Relaxed structures: Im-3m Ta(100) on Pmn21 Cu2HgSiSe4(010)

10 cells of Ta(100) on 2 of Cu2HgSiSe4(010), with [001] along [001]; the film is strained by −0.2% and −2.8% in the plane and +2.3% along its normal. The learned potential PET-MAD placed the film on the substrate, for up to three pairs of terminations. DFT then relaxed up to 6 Å on each side of the interface, with the rest of the substrate held and the rest of the film rigid, and the same atoms of each slab alone.

The interface (Cu32Hg16Se64Si16Ta70), relaxed in r2SCAN+rVV10:
198
Lattice="6.5741 0 0 0 16.0053 0 0 0 50.4" pbc="T T F"
Se 0.906 2.204 6.896
Se 0.906 5.802 6.898
Se 0.906 10.207 6.896
Se 0.906 13.805 6.898
Se 4.384 3.998 7.625
Se 4.384 12 7.625
Cu 3.06 2.074 7.769
Cu 3.062 5.92 7.766
Cu 3.06 10.077 7.769
Cu 3.062 13.922 7.766
Si 0.088 4.004 8.034
Si 0.088 12.007 8.034
Hg 0.127 0.005 8.19
Hg 0.127 8.008 8.19
Se 3.989 7.999 8.33
Se 3.989 16.002 8.33
Hg 3.29 3.996 10.16
Hg 3.29 11.998 10.16
Se 0.615 4.004 10.285
Se 0.615 12.007 10.285
Si 3.332 -0.001 10.517
Si 3.332 8.002 10.517
Se 1.048 0 10.715
Se 1.048 8.002 10.715
Cu 0.007 2.009 11.462
Cu 0.007 5.994 11.462
Cu 0.007 10.011 11.462
Cu 0.007 13.997 11.462
Se 4.195 1.814 11.593
Se 4.195 6.189 11.593
Se 4.195 9.817 11.593
Se 4.195 14.191 11.593
Se 0.908 2.187 13.706
Se 0.908 5.815 13.706
Se 0.908 10.19 13.706
Se 0.908 13.818 13.706
Cu 3.294 1.993 13.838
Cu 3.294 6.01 13.838
Cu 3.294 9.995 13.838
Cu 3.294 14.013 13.838
Se 4.335 4.001 14.608
Se 4.335 12.004 14.608
Si 0.053 4.001 14.824
Si 0.053 12.004 14.824
Se 3.908 0 15.019
Hg 6.564 0 15.008
Se 3.908 8.003 15.019
Hg 6.564 8.003 15.008
Se 0.621 4.001 17.052
Hg 3.277 4.001 17.063
Se 0.621 12.004 17.052
Hg 3.277 12.004 17.063
Si 3.34 0 17.247
Si 3.34 8.003 17.247
Se 1.048 0 17.463
Se 1.048 8.003 17.463
Cu 0.007 2.009 18.234
Cu 0.007 5.994 18.234
Cu 0.007 10.011 18.234
Cu 0.007 13.997 18.234
Se 4.195 1.814 18.365
Se 4.195 6.189 18.365
Se 4.195 9.817 18.365
Se 4.195 14.191 18.365
Se 0.908 2.187 20.479
Se 0.908 5.815 20.479
Se 0.908 10.19 20.479
Se 0.908 13.818 20.479
Cu 3.294 1.993 20.61
Cu 3.294 6.01 20.61
Cu 3.294 9.995 20.61
Cu 3.294 14.013 20.61
Se 4.335 4.001 21.381
Se 4.335 12.004 21.381
Si 0.053 4.001 21.596
Si 0.053 12.004 21.596
Se 3.908 0 21.791
Hg 6.564 0 21.78
Se 3.908 8.003 21.791
Hg 6.564 8.003 21.78
Se 0.621 4.001 23.825
Hg 3.277 4.001 23.835
Se 0.621 12.004 23.825
Hg 3.277 12.004 23.835
Si 3.34 0 24.02
Si 3.34 8.003 24.02
Se 1.048 0 24.235
Se 1.048 8.003 24.235
Cu 0.007 2.009 25.006
Cu 0.007 5.994 25.006
Cu 0.007 10.011 25.006
Cu 0.007 13.997 25.006
Se 4.195 1.814 25.137
Se 4.195 6.189 25.137
Se 4.195 9.817 25.137
Se 4.195 14.191 25.137
Se 0.908 2.187 27.251
Se 0.908 5.815 27.251
Se 0.908 10.19 27.251
Se 0.908 13.818 27.251
Cu 3.323 1.954 27.422
Cu 3.281 6.045 27.378
Cu 3.281 9.958 27.379
Cu 3.323 14.05 27.421
Hg 6.189 0 27.867
Se 4.3 4.009 28.162
Se 4.3 11.995 28.161
Si 0.023 4.009 28.343
Si 0.024 11.995 28.342
Se 4.094 8.001 28.523
Se 3.742 -0.001 28.862
Hg 0.179 8.007 29.122
Si 2.458 8.003 30.132
Se 0.791 3.728 30.498
Se 0.799 12.244 30.493
Hg 4.142 3.673 30.803
Hg 4.154 12.336 30.8
Se 0.517 15.989 30.778
Si 4.812 16.002 30.963
Se 2.673 6.21 31.51
Se 2.686 9.79 31.516
Cu 5.92 1.832 32.125
Cu 5.914 14.161 32.135
Cu 6.018 4.694 32.255
Cu 6.019 11.296 32.255
Se 5.951 7.993 32.387
Se 2.576 1.725 32.533
Se 2.576 14.263 32.535
Ta 0.921 15.996 33.536
Ta 4.254 15.999 33.497
Ta 1.118 6.393 33.629
Ta 4.225 6.378 33.613
Ta 1.12 9.595 33.628
Ta 4.229 9.605 33.62
Ta 4.275 3.279 33.713
Ta 4.274 12.708 33.716
Ta 1.014 3.284 33.8
Ta 1.014 12.704 33.801
Ta 5.923 1.599 35.214
Ta 5.922 14.387 35.214
Ta 2.642 1.583 35.322
Ta 2.661 4.814 35.34
Ta 5.934 4.823 35.297
Ta 2.664 7.992 35.298
Ta 5.946 7.992 35.28
Ta 2.66 11.172 35.341
Ta 5.934 11.163 35.297
Ta 2.641 14.404 35.323
Ta 0.991 3.182 36.944
Ta 0.99 12.803 36.945
Ta 0.991 15.996 36.934
Ta 4.289 15.996 36.941
Ta 4.303 3.18 36.95
Ta 0.998 6.401 36.963
Ta 4.308 6.401 36.962
Ta 0.998 9.584 36.964
Ta 4.309 9.583 36.961
Ta 4.303 12.806 36.95
Ta 2.649 1.59 38.641
Ta 5.936 1.59 38.641
Ta 2.649 4.791 38.641
Ta 5.936 4.791 38.641
Ta 2.649 7.992 38.641
Ta 5.936 7.992 38.641
Ta 2.649 11.193 38.641
Ta 5.936 11.193 38.641
Ta 2.649 14.394 38.641
Ta 5.936 14.394 38.641
Ta 1.003 3.189 40.348
Ta 4.29 3.189 40.348
Ta 1.003 6.39 40.348
Ta 4.29 6.39 40.348
Ta 1.003 9.591 40.348
Ta 4.29 9.591 40.348
Ta 1.003 12.792 40.348
Ta 4.29 12.792 40.348
Ta 1.003 15.993 40.348
Ta 4.29 15.993 40.348
Ta 2.645 1.587 42.037
Ta 5.932 1.587 42.037
Ta 2.645 4.788 42.037
Ta 5.932 4.788 42.037
Ta 2.645 7.99 42.037
Ta 5.932 7.99 42.037
Ta 2.645 11.191 42.037
Ta 5.932 11.191 42.037
Ta 2.645 14.392 42.037
Ta 5.932 14.392 42.037
Ta 0.999 3.19 43.526
Ta 4.286 3.19 43.526
Ta 0.999 6.391 43.526
Ta 4.286 6.391 43.526
Ta 0.999 9.592 43.526
Ta 4.286 9.592 43.526
Ta 0.999 12.794 43.526
Ta 4.286 12.794 43.526
Ta 0.999 15.995 43.526
Ta 4.286 15.995 43.526

The strained slab of Im-3m Ta(100) alone (Ta70), relaxed in r2SCAN+rVV10:
70
Lattice="6.5741 0 0 0 16.0053 0 0 0 23.04" pbc="T T F"
Ta 0.987 3.191 6.627
Ta 4.274 3.191 6.627
Ta 0.987 6.392 6.627
Ta 4.274 6.392 6.627
Ta 0.987 9.593 6.627
Ta 4.274 9.593 6.627
Ta 0.987 12.794 6.627
Ta 4.274 12.794 6.627
Ta 0.987 15.995 6.627
Ta 4.274 15.995 6.627
Ta 2.631 1.59 8.129
Ta 5.918 1.59 8.129
Ta 2.631 4.791 8.129
Ta 5.918 4.791 8.129
Ta 2.631 7.992 8.129
Ta 5.918 7.992 8.129
Ta 2.631 11.193 8.129
Ta 5.918 11.193 8.129
Ta 2.631 14.395 8.129
Ta 5.918 14.395 8.129
Ta 0.987 3.191 9.798
Ta 4.274 3.191 9.798
Ta 0.987 6.392 9.798
Ta 4.274 6.392 9.798
Ta 0.987 9.593 9.798
Ta 4.274 9.593 9.798
Ta 0.987 12.794 9.798
Ta 4.274 12.794 9.798
Ta 0.987 15.995 9.798
Ta 4.274 15.995 9.798
Ta 2.63 1.59 11.517
Ta 5.917 1.59 11.517
Ta 2.63 4.791 11.517
Ta 5.917 4.791 11.517
Ta 2.63 7.992 11.517
Ta 5.917 7.992 11.517
Ta 2.63 11.193 11.517
Ta 5.917 11.193 11.517
Ta 2.63 14.394 11.517
Ta 5.917 14.394 11.517
Ta 0.984 3.189 13.225
Ta 4.271 3.189 13.225
Ta 0.984 6.39 13.225
Ta 4.271 6.39 13.225
Ta 0.984 9.591 13.225
Ta 4.271 9.591 13.225
Ta 0.984 12.792 13.225
Ta 4.271 12.792 13.225
Ta 0.984 15.993 13.225
Ta 4.271 15.993 13.225
Ta 2.627 1.587 14.914
Ta 5.913 1.587 14.914
Ta 2.627 4.788 14.914
Ta 5.913 4.788 14.914
Ta 2.627 7.989 14.914
Ta 5.913 7.989 14.914
Ta 2.627 11.19 14.914
Ta 5.913 11.19 14.914
Ta 2.627 14.391 14.914
Ta 5.913 14.391 14.914
Ta 0.981 3.19 16.403
Ta 4.268 3.19 16.403
Ta 0.981 6.391 16.403
Ta 4.268 6.391 16.403
Ta 0.981 9.592 16.403
Ta 4.268 9.592 16.403
Ta 0.981 12.793 16.403
Ta 4.268 12.793 16.403
Ta 0.981 15.994 16.403
Ta 4.268 15.994 16.403
